Relaxed crystal structures

CoHf(BO3)2 (R-3), relaxed in r2SCAN+U:
{"group": "R-3", "cell": {"a": 4.764, "c": 15.045}, "sites": [["Co", "3a", 0, 0, 0], ["Hf", "3b", 0, 0, 0.5], ["B", "6c", 0, 0, 0.2511], ["O", "18f", 0.2853, -0.0074, 0.2496]]}

CoGe(BO3)2 (R-3), relaxed in r2SCAN+U:
{"group": "R-3", "cell": {"a": 4.59, "c": 14.388}, "sites": [["Co", "3a", 0, 0, 0], ["Ge", "3b", 0, 0, 0.5], ["B", "6c", 0, 0, 0.2422], ["O", "18f", 0.2869, -0.0243, 0.2439]]}

Li2CoSiO4 (I-42m), relaxed in r2SCAN+U:
{"group": "I-42m", "cell": {"a": 4.342, "c": 8.567}, "sites": [["Li", "4d", 0, 0.5, 0.25], ["Co", "2b", 0, 0, 0.5], ["Si", "2a", 0, 0, 0], ["O", "8i", 0.2161, 0.2161, 0.1126]]}
